Relaxed surfaces of Pr3NbO4Cl6 (P63/m)

Miller indices refer to the conventional cell with roughly a = 12.9 Å, c = 4.0 Å. A slab's termination, or an adsorbate's site, needn't be the most stable one. Unless it was free, the lattice is the bulk crystal's, which may come from another functional.

A (10-10) slab (12 Cl, 2 Nb, 8 O and 6 Pr atoms), relaxed in r2SCAN:
28
Lattice="3.9785 0 0 0 12.83 0 0 0 28.2514" pbc="T T F"
Cl 0.995 10.979 7.812
Cl 0.995 3.743 9.787
Pr 2.984 10.674 9.824
Cl 0.995 8.561 10.213
O 0.995 11.693 10.709
Cl 2.984 6.144 11.385
Pr 2.984 3.21 11.742
O 0.995 1.877 12.009
O 2.984 0.042 12.076
Nb 0.995 0.016 12.196
Cl 2.984 9.723 12.721
Pr 0.995 7.488 13.022
Cl 0.995 4.507 13.576
O 0.995 12.137 13.945
O 2.984 7.108 14.307
Cl 2.984 1.908 14.675
Pr 2.984 11.756 15.23
Cl 0.995 9.522 15.53
Nb 2.984 6.399 16.055
O 2.984 4.537 16.243
O 0.995 6.373 16.175
Pr 0.995 3.205 16.509
Cl 0.995 0.271 16.866
O 2.984 7.552 17.542
Cl 2.984 10.684 18.039
Pr 0.995 8.571 18.427
Cl 2.984 2.672 18.464
Cl 2.984 8.266 20.439

A (11-20) slab (24 Cl, 4 Nb, 16 O and 12 Pr atoms), relaxed in r2SCAN:
56
Lattice="3.9785 0 0 0 22.2221 0 0 0 30.9263" pbc="T T F"
Cl 0.995 15.486 7.409
Cl 2.984 9.294 8.171
Cl 0.995 12.184 8.235
Pr 2.984 14.207 8.994
Cl 2.984 3.518 9.366
Pr 0.995 9.884 10.105
O 0.995 14.657 10.279
O 2.984 8.873 11.038
Cl 2.984 11.951 11.007
Pr 0.995 4.275 11.255
O 2.984 5.616 11.489
O 0.995 7.339 12.068
Nb 0.995 14.909 12.146
O 2.984 14.986 12.064
Cl 0.995 19.374 12.05
Nb 2.984 7.374 12.16
Cl 2.984 2.636 12.651
O 0.995 16.609 12.938
Cl 0.995 10.326 13.307
O 0.995 13.402 13.282
Pr 2.984 17.892 13.429
O 2.984 7.66 14.026
Cl 0.995 4.912 14.215
Pr 2.984 12.404 14.178
Cl 2.984 20.622 14.651
Cl 0.995 1.121 14.922
Pr 0.995 7.989 15.312
Cl 2.984 15.266 15.263
Pr 2.984 3.122 15.614
Cl 0.995 18.067 15.663
Cl 2.984 9.99 16.005
Cl 0.995 12.711 16.276
Cl 2.984 6.199 16.711
Pr 0.995 20.929 16.749
O 0.995 3.451 16.9
Pr 0.995 15.441 17.497
Cl 2.984 0.785 17.619
O 2.984 19.931 17.644
O 2.984 16.725 17.988
Cl 0.995 8.475 18.275
Nb 0.995 3.737 18.766
Nb 2.984 18.424 18.78
O 2.984 3.772 18.858
Cl 2.984 13.959 18.876
O 0.995 18.347 18.863
O 0.995 5.495 19.437
Pr 2.984 6.836 19.671
O 0.995 2.238 19.888
Cl 0.995 21.383 19.92
O 2.984 18.676 20.648
Pr 2.984 1.227 20.821
Cl 0.995 7.593 21.56
Pr 0.995 19.126 21.933
Cl 2.984 21.149 22.691
Cl 0.995 1.817 22.756
Cl 2.984 17.848 23.517

A (21-30) slab (36 Cl, 6 Nb, 24 O and 18 Pr atoms), relaxed in r2SCAN with the first 54 atoms held:
84
Lattice="3.9785 0 0 0 33.9449 0 0 0 33.0872" pbc="T T F"
Cl 2.984 19.803 12.141
Cl 0.995 22.455 12.941
Nb 0.995 2.425 13.044
O 2.984 2.425 13.044
Cl 0.995 26.306 13.082
Cl 0.995 31.736 13.341
O 2.984 29.026 13.525
Cl 0.995 7.047 13.644
O 0.995 0.761 13.924
O 0.995 4.019 14.045
Pr 2.984 24.275 14.059
Pr 0.995 14.228 14.227
Pr 0.995 19.745 14.276
Pr 2.984 33.597 14.612
Pr 2.984 5.169 14.661
O 2.984 15.378 14.843
Pr 0.995 29.067 14.829
O 2.984 18.636 14.964
Cl 2.984 12.35 15.244
O 0.995 24.316 15.363
Cl 2.984 21.606 15.546
O 0.995 16.972 15.844
Nb 2.984 16.972 15.844
Cl 2.984 27.036 15.806
Cl 2.984 30.887 15.947
Cl 2.984 2.275 16.179
Cl 2.984 7.68 16.34
Cl 0.995 33.539 16.747
Cl 0.995 4.999 16.908
Cl 0.995 10.332 17.14
Nb 0.995 24.246 17.244
O 2.984 24.246 17.244
Cl 0.995 14.182 17.282
Cl 0.995 19.613 17.541
O 2.984 16.903 17.725
Cl 0.995 28.869 17.844
O 0.995 22.583 18.124
O 0.995 25.84 18.244
Pr 2.984 12.151 18.258
Pr 0.995 2.105 18.426
Pr 0.995 7.622 18.475
Pr 2.984 21.474 18.812
Pr 2.984 26.99 18.861
O 2.984 3.255 19.042
Pr 0.995 16.944 19.029
O 2.984 6.513 19.163
Cl 2.984 0.227 19.443
O 0.995 12.193 19.562
Cl 2.984 9.483 19.746
O 0.995 4.849 20.043
Nb 2.984 4.849 20.043
Cl 2.984 14.913 20.005
Cl 2.984 18.764 20.147
Cl 0.995 21.415 20.946
Cl 2.984 25.985 8.043
Cl 2.984 31.662 8.054
Cl 0.995 3.955 8.534
Cl 0.995 0.556 8.628
Pr 2.984 2.359 9.784
Pr 0.995 26.281 10.054
Pr 0.995 31.896 10.068
O 2.984 27.53 10.601
O 2.984 30.774 10.81
Cl 2.984 24.396 11.058
O 0.995 2.537 11.169
Cl 2.984 33.75 11.323
O 0.995 29.098 11.529
Nb 2.984 29.097 11.635
Cl 2.984 14.003 12.205
Cl 0.995 27.216 20.882
Nb 0.995 12.121 21.453
O 2.984 12.121 21.558
Cl 0.995 7.469 21.764
O 2.984 4.737 21.919
Cl 0.995 16.823 22.029
O 0.995 10.445 22.277
O 0.995 13.689 22.486
Pr 2.984 9.323 23.02
Pr 2.984 14.938 23.033
Pr 0.995 4.915 23.303
Cl 2.984 6.718 24.459
Cl 2.984 3.319 24.554
Cl 0.995 9.557 25.033
Cl 0.995 15.233 25.044

A (10-10) slab (24 Cl, 4 Nb, 16 O and 12 Pr atoms), relaxed in r2SCAN with the first 32 atoms held:
56
Lattice="3.9785 0 0 0 12.83 0 0 0 39.3625" pbc="T T F"
Cl 0.995 4.476 13.51
O 0.995 12.148 14.028
O 2.984 7.097 14.223
Cl 2.984 1.939 14.742
Pr 2.984 11.761 15.274
Cl 0.995 9.522 15.532
O 0.995 6.415 15.978
Nb 2.984 6.415 15.978
O 2.984 4.555 16.264
Pr 0.995 3.282 16.552
Cl 0.995 0.284 16.926
O 2.984 7.594 17.445
Cl 2.984 10.586 18.058
Pr 0.995 8.479 18.404
Cl 2.984 2.528 18.55
Cl 0.995 5.247 18.891
Cl 2.984 7.583 20.471
Cl 0.995 10.302 20.813
Pr 2.984 4.351 20.959
Cl 0.995 2.244 21.305
O 0.995 5.236 21.917
Cl 2.984 12.546 22.436
Pr 2.984 9.548 22.811
O 0.995 8.275 23.098
Nb 0.995 6.415 23.385
O 2.984 6.415 23.385
Cl 2.984 3.308 23.83
Pr 0.995 1.069 24.088
Cl 0.995 10.891 24.621
O 0.995 5.733 25.139
O 2.984 0.682 25.334
Cl 2.984 8.354 25.853
Cl 0.995 11.035 7.849
Cl 0.995 3.664 9.753
Pr 2.984 10.685 9.852
Cl 0.995 8.565 10.185
O 0.995 11.689 10.765
Cl 2.984 6.11 11.323
Pr 2.984 3.18 11.716
O 0.995 1.849 12.022
O 2.984 0.019 12.166
Nb 0.995 -0.001 12.26
Cl 2.984 9.713 12.711
Pr 0.995 7.465 12.974
Pr 2.984 5.365 26.389
Cl 0.995 3.117 26.652
Nb 2.984 0.001 27.103
O 0.995 12.811 27.196
O 2.984 10.981 27.34
Pr 0.995 9.65 27.647
Cl 0.995 6.72 28.04
O 2.984 1.141 28.598
Cl 2.984 4.265 29.177
Pr 0.995 2.145 29.511
Cl 2.984 9.166 29.609
Cl 2.984 1.795 31.514

A (10-10) slab (12 Cl, 2 Nb, 8 O and 6 Pr atoms), relaxed in r2SCAN+rVV10:
28
Lattice="3.973 0 0 0 12.7288 0 0 0 28.1851" pbc="T T F"
Cl 0.993 10.893 7.787
Cl 0.993 3.718 9.772
Pr 2.98 10.6 9.798
Cl 0.993 8.492 10.197
O 0.993 11.604 10.676
Cl 2.98 6.104 11.363
Pr 2.98 3.193 11.729
O 2.98 0.053 12.027
O 0.993 1.879 12.005
Nb 0.993 0.019 12.168
Cl 2.98 9.67 12.696
Pr 0.993 7.445 12.994
Cl 0.993 4.485 13.56
O 0.993 12.028 13.909
O 2.98 7.065 14.277
Cl 2.98 1.879 14.625
Pr 2.98 11.648 15.191
Cl 0.993 9.423 15.489
Nb 2.98 6.345 16.017
O 2.98 4.485 16.18
O 0.993 6.311 16.158
Pr 0.993 3.171 16.456
Cl 0.993 0.26 16.822
O 2.98 7.489 17.509
Cl 2.98 10.601 17.988
Cl 2.98 2.647 18.413
Pr 0.993 8.493 18.388
Cl 2.98 8.2 20.398

A (11-20) slab (24 Cl, 4 Nb, 16 O and 12 Pr atoms), relaxed in r2SCAN+rVV10:
56
Lattice="3.973 0 0 0 22.047 0 0 0 30.8255" pbc="T T F"
Cl 0.993 15.386 7.397
Cl 2.98 9.207 8.169
Cl 0.993 12.088 8.232
Pr 2.98 14.114 8.982
Cl 2.98 3.45 9.334
Pr 0.993 9.814 10.098
O 0.993 14.553 10.254
O 2.98 8.829 11.031
Cl 2.98 11.877 11.006
Pr 0.993 4.232 11.207
O 2.98 5.559 11.434
O 0.993 7.272 12.006
O 2.98 14.9 12.022
Cl 0.993 19.241 12.013
Nb 2.98 7.311 12.121
Nb 0.993 14.802 12.12
Cl 2.98 2.61 12.624
O 0.993 16.491 12.929
O 0.993 13.291 13.245
Cl 0.993 10.223 13.269
Pr 2.98 17.761 13.397
O 2.98 7.582 13.985
Pr 2.98 12.292 14.136
Cl 0.993 4.899 14.16
Cl 2.98 20.479 14.596
Cl 0.993 1.119 14.867
Cl 2.98 15.137 15.197
Pr 0.993 7.908 15.27
Pr 2.98 3.116 15.555
Cl 0.993 17.933 15.628
Cl 2.98 9.904 15.958
Cl 0.993 12.591 16.229
Cl 2.98 6.125 16.665
Pr 0.993 20.778 16.69
O 0.993 3.441 16.841
Pr 0.993 15.309 17.429
Cl 2.98 0.8 17.557
O 2.98 19.779 17.581
O 2.98 16.58 17.897
Cl 0.993 8.414 18.201
Nb 0.993 3.712 18.704
Nb 2.98 18.269 18.706
O 2.98 3.752 18.819
Cl 2.98 13.83 18.812
O 0.993 18.171 18.803
O 0.993 5.465 19.391
Pr 2.98 6.792 19.618
O 0.993 2.195 19.794
Cl 0.993 21.193 19.82
O 2.98 18.517 20.572
Pr 2.98 1.21 20.728
Cl 0.993 7.573 21.491
Pr 0.993 18.957 21.844
Cl 2.98 20.983 22.593
Cl 0.993 1.817 22.656
Cl 2.98 17.685 23.428

A (21-30) slab (36 Cl, 6 Nb, 24 O and 18 Pr atoms), relaxed in r2SCAN+rVV10 with the first 54 atoms held:
84
Lattice="3.973 0 0 0 33.6773 0 0 0 32.9867" pbc="T T F"
Cl 2.98 19.658 12.11
Cl 0.993 22.271 12.901
Nb 0.993 2.406 13.021
O 2.98 2.406 13.021
Cl 0.993 26.116 13.052
Cl 0.993 31.471 13.304
O 2.98 28.791 13.511
Cl 0.993 7.01 13.619
O 0.993 0.741 13.895
O 0.993 3.994 14.026
Pr 2.98 24.092 14.018
Pr 0.993 14.112 14.182
Pr 0.993 19.602 14.246
Pr 2.98 5.132 14.638
Pr 2.98 33.319 14.574
O 2.98 15.25 14.794
Pr 0.993 28.83 14.802
O 2.98 18.503 14.925
Cl 2.98 12.234 15.201
O 0.993 24.131 15.31
Cl 2.98 21.451 15.516
O 0.993 16.839 15.799
Nb 2.98 16.839 15.799
Cl 2.98 26.806 15.768
Cl 2.98 30.651 15.919
Cl 2.98 2.26 16.113
Cl 2.98 7.631 16.277
Cl 0.993 33.263 16.71
Cl 0.993 4.957 16.874
Cl 0.993 10.243 17.068
Cl 0.993 14.088 17.219
Nb 0.993 24.055 17.188
O 2.98 24.055 17.188
Cl 0.993 19.443 17.471
O 2.98 16.763 17.677
Cl 0.993 28.659 17.785
O 0.993 22.391 18.061
Pr 2.98 12.064 18.184
O 0.993 25.644 18.192
Pr 0.993 2.084 18.349
Pr 0.993 7.574 18.412
Pr 2.98 21.292 18.741
Pr 2.98 26.782 18.804
O 2.98 3.222 18.961
Pr 0.993 16.802 18.969
O 2.98 6.475 19.092
Cl 2.98 0.207 19.368
O 0.993 12.103 19.476
Cl 2.98 9.423 19.682
Cl 2.98 14.778 19.935
O 0.993 4.811 19.965
Nb 2.98 4.811 19.965
Cl 2.98 18.623 20.085
Cl 0.993 21.235 20.876
Cl 2.98 25.773 8.022
Cl 2.98 31.392 8.063
Cl 0.993 3.943 8.522
Cl 0.993 0.547 8.627
Pr 2.98 2.353 9.775
Pr 0.993 26.073 10.028
Pr 0.993 31.647 10.073
O 2.98 27.305 10.577
O 2.98 30.547 10.823
Cl 2.98 24.192 11.039
O 0.993 2.528 11.148
Cl 2.98 33.497 11.325
O 0.993 28.865 11.497
Nb 2.98 28.864 11.622
Cl 2.98 13.881 12.165
Cl 0.993 27.013 20.822
Nb 0.993 12.03 21.365
O 2.98 12.029 21.49
Cl 0.993 7.397 21.662
O 2.98 4.688 21.839
Cl 0.993 16.702 21.948
O 0.993 10.346 22.164
O 0.993 13.589 22.409
Pr 2.98 9.247 22.913
Pr 2.98 14.821 22.958
Pr 0.993 4.863 23.212
Cl 2.98 6.67 24.36
Cl 2.98 3.273 24.465
Cl 0.993 9.502 24.924
Cl 0.993 15.121 24.964

A (10-10) slab (24 Cl, 4 Nb, 16 O and 12 Pr atoms), relaxed in r2SCAN+rVV10 with the first 32 atoms held:
56
Lattice="3.973 0 0 0 12.7288 0 0 0 39.2085" pbc="T T F"
Cl 0.993 4.451 13.497
O 0.993 12.043 14.005
O 2.98 7.051 14.18
Cl 2.98 1.914 14.688
Pr 2.98 11.657 15.238
Cl 0.993 9.428 15.489
O 0.993 6.364 15.93
Nb 2.98 6.364 15.93
O 2.98 4.506 16.21
Pr 0.993 3.245 16.493
Cl 0.993 0.283 16.89
O 2.98 7.537 17.399
Cl 2.98 10.519 18.002
Pr 0.993 8.412 18.35
Cl 2.98 2.493 18.492
Cl 0.993 5.215 18.803
Cl 2.98 7.514 20.405
Cl 0.993 10.236 20.716
Pr 2.98 4.317 20.859
Cl 0.993 2.209 21.207
O 0.993 5.192 21.81
Cl 2.98 12.446 22.319
Pr 2.98 9.484 22.716
O 0.993 8.223 22.998
Nb 0.993 6.364 23.279
O 2.98 6.364 23.279
Cl 2.98 3.301 23.72
Pr 0.993 1.072 23.97
Cl 0.993 10.815 24.521
O 0.993 5.678 25.029
O 2.98 0.686 25.203
Cl 2.98 8.278 25.711
Cl 0.993 10.969 7.83
Cl 0.993 3.627 9.738
Pr 2.98 10.611 9.829
Cl 0.993 8.493 10.164
O 0.993 11.598 10.74
Cl 2.98 6.064 11.294
Pr 2.98 3.16 11.705
O 0.993 1.848 12.022
O 2.98 0.024 12.136
Nb 0.993 12.728 12.241
Cl 2.98 9.66 12.687
Pr 0.993 7.419 12.944
Pr 2.98 5.31 26.265
Cl 0.993 3.069 26.522
Nb 2.98 0.001 26.967
O 0.993 12.705 27.073
O 2.98 10.881 27.187
Pr 0.993 9.569 27.503
Cl 0.993 6.665 27.914
O 2.98 1.131 28.469
Cl 2.98 4.236 29.044
Pr 0.993 2.118 29.38
Cl 2.98 9.101 29.471
Cl 2.98 1.76 31.379
